Relaxed point defects in BeS (F-43m)

Each is one defect in a periodic cell, named by the atoms that it adds and removes. Nearby atoms may have rearranged, and its site needn't be the most stable one. Unless it was free, the lattice is the bulk crystal's, which may come from another functional.

S in place of one Be atom (Be26S28, charge +2), relaxed in r2SCAN:
54
Lattice="-7.3036 0 7.3036 0 7.3036 7.3036 -7.3036 7.3036 0" pbc="T T T"
S -7.3 7.304 0.01
Be -2.478 2.48 0.119
Be -4.823 4.825 0.117
Be -4.863 2.442 2.427
Be -2.44 4.865 2.428
S -3.651 3.654 3.618
S -6.104 6.107 3.589
S -8.503 8.503 3.589
Be -4.816 0.101 4.83
Be -2.422 2.425 4.813
Be -7.202 2.489 4.83
Be -0.1 4.817 4.831
Be -4.879 4.883 4.813
Be -2.485 7.203 4.832
Be -9.727 4.881 4.91
Be -7.303 7.305 4.853
Be -4.878 9.726 4.91
S -6.065 3.685 6.062
S -8.51 6.098 6.075
S -3.681 6.068 6.063
S -10.924 8.543 6.062
S -6.096 8.512 6.076
S -8.541 10.927 6.064
Be -4.773 2.533 7.229
Be -2.529 4.776 7.234
Be -7.293 4.894 7.295
Be -9.716 7.315 7.295
Be -4.891 7.295 7.295
Be -7.313 9.717 7.295
S -8.498 3.665 8.515
S -10.944 6.11 8.515
S -6.084 6.087 8.52
S -8.522 8.523 8.519
S -3.663 8.5 8.515
S -6.108 10.946 8.514
S -13.133 8.78 8.611
S -10.956 10.955 8.577
S -8.78 13.133 8.619
Be -7.303 7.305 9.719
Be -7.302 2.496 9.775
Be -4.89 4.891 9.759
Be -12.112 7.308 9.775
Be -2.495 7.299 9.775
Be -9.717 9.717 9.759
Be -7.307 12.114 9.775
S -8.523 6.084 10.935
S -6.083 8.525 10.935
S -10.925 8.53 11.002
S -8.53 10.927 11.003
S -13.38 10.984 11.002
S -10.985 13.38 11.002
S -8.528 8.532 13.338
S -13.375 13.381 13.333
S -10.954 10.955 13.414
